TiCuAu8 (C2/m)

This crystal was derived from TiAu9 (C2/m; itself a constructed crystal) by replacing 11.1% of the Au by Cu in an ordered pattern.

How was it computed?
VASP relaxed the cell in r2SCAN, with PBE PAW potentials (Ti_sv, Cu, Au), a 500 eV cutoff, Gaussian smearing of 0.1 eV. A copy was also relaxed with PBEsol (VASP).

Computing times, on virtual CPUs of a shared Intel Xeon server
Method | k-points | One run
r2SCAN (VASP) | 9×9×4 | not given
r2SCAN (GPAW) | 9×9×4 | 5.8 min on 8 CPUs
PBEsol (VASP) | 9×9×4 | not given
PBEsol+DMFT (w2dynamics) | 10×10×4 | not given
One run is the wall time to compute the 10-atom cell from scratch, at fixed geometry with those k-points, plus any analysis of its bands, orbitals and charges, which differs between methods. DMFT's k-points and times are for primitive cells, which can have fewer atoms, and one run covers its bands and all the iterations of its loop.

The density of states is a broadened average over interpolated bands, and can be 20% or more from the value at the Fermi level itself.

Where are the atoms?
The crystal is monoclinic (C2/m). Its primitive cell in JSON:
{"lattice_angstrom": [[4.5513, -2.0042, 0.019], [4.5513, 2.0042, 0.019], [-0.2096, 0.0, 9.1952]], "species": ["Ti", "Cu", "Au", "Au", "Au", "Au", "Au", "Au", "Au", "Au"], "fractional": [[0.0, 0.0, 0.0], [0.5, 0.5, 0.5], [0.0972, 0.0972, 0.3032], [0.9028, 0.9028, 0.6968], [0.1983, 0.1983, 0.5954], [0.8017, 0.8017, 0.4046], [0.3, 0.3, 0.9042], [0.7, 0.7, 0.0958], [0.4066, 0.4066, 0.2008], [0.5934, 0.5934, 0.7992]]}

What does the calculation predict?
Property | Method and value
Formation energy (eV/atom) | r2SCAN gives −0.150, PBEsol gives −0.158
Volume per atom (Å³) | r2SCAN gives 16.78, PBEsol gives 16.28
Density of states within 0.4 eV of E_F (states/eV per atom) | r2SCAN gives 0.42, PBEsol gives 0.44

It has no band gap in r2SCAN, and the states at the Fermi level are mainly Ti d and Au d. Dynamical mean-field theory (PBEsol+DMFT in w2dynamics; U = 3.7 eV and J = 0.57 eV on Ti d) describes the paramagnet at 600 K. Such results depend on U and J. The paramagnet is a Fermi liquid. It has a mass enhancement of 1.1 and no large unscreened d moment.

What is known of its stability?
At 0 K, the machine-learned potential MACE-MPA-0 finds no imaginary vibration in a supercell of 40 atoms. Its r2SCAN energy of mixing from TiAu9 and TiCu9 in the C2/m structure is −24 meV/atom.